Relaxed structures: I-42d ZnSiAs2(100) on I41/amd TiO2(112)

1 cell of ZnSiAs2(100) on 2 of TiO2(112), with [010] along [11-1]; the film is strained by −1.8% and −2.4% in the plane and +2.0% along its normal. The learned potential PET-MAD placed the film on the substrate, for up to three pairs of terminations. DFT then relaxed up to 6 Å on each side of the interface, with the rest of the substrate held and the rest of the film rigid, and the same atoms of each slab alone.

The strained slab of I-42d ZnSiAs2(100) alone (32 As, 16 Si and 16 Zn atoms), relaxed in r2SCAN+rVV10:
64
Lattice="0 5.4594 0 -10.7065 0 0 0 0 36" pbc="T T F"
As -5.298 2.703 6.532
As -7.051 4.539 6.706
Si -6.061 0.982 8.058
Si -8.628 3.388 8.18
Zn -3.693 3.383 8.196
Zn -10.356 1.686 8.305
As -1.802 2.392 9.393
As -9.823 5.038 9.393
As -4.49 5.279 9.39
As -7.216 2.258 9.641
Si -3.135 1.047 10.836
Zn -5.794 3.787 10.842
Si -0.555 3.837 10.804
Zn -8.615 0.932 11.017
As -1.858 5.138 12.21
As -4.486 2.335 12.282
As -9.947 2.501 12.279
As -7.171 5.078 12.391
Si -5.853 1.019 13.718
Zn -0.518 1.029 13.71
Zn -3.171 3.748 13.709
Si -8.542 3.755 13.718
As -7.197 2.388 15.059
As -9.885 5.062 15.138
As -4.51 5.171 15.138
As -1.845 2.388 15.222
Zn -8.525 1.018 16.56
Si -3.189 1.025 16.569
Si -0.5 3.749 16.57
Zn -5.871 3.758 16.561
As -1.844 5.118 17.91
As -4.532 2.332 17.989
As -9.863 2.442 17.99
As -7.198 5.117 18.073
Si -5.853 1.019 19.421
Zn -0.518 1.029 19.413
Zn -3.171 3.748 19.412
Si -8.542 3.755 19.421
As -7.197 2.388 20.762
As -9.885 5.062 20.841
As -4.51 5.171 20.841
As -1.845 2.388 20.925
Zn -8.525 1.018 22.263
Si -3.189 1.025 22.272
Si -0.5 3.749 22.273
Zn -5.871 3.758 22.264
As -1.844 5.118 23.613
As -4.532 2.332 23.692
As -9.863 2.442 23.693
As -7.198 5.117 23.776
Zn -3.242 3.84 25.034
Zn -0.444 0.965 25.128
Si -8.49 3.731 25.135
Si -5.876 0.982 25.164
As -1.826 2.519 26.368
As -7.152 2.394 26.576
As -9.837 4.953 26.597
As -4.461 5.227 26.608
Zn -4.997 3.102 27.679
Zn -9.028 1.377 27.798
Si -3.247 1.407 27.825
Si -0.699 3.809 27.966
As -1.697 0.243 29.318
As -10.618 2.087 29.474
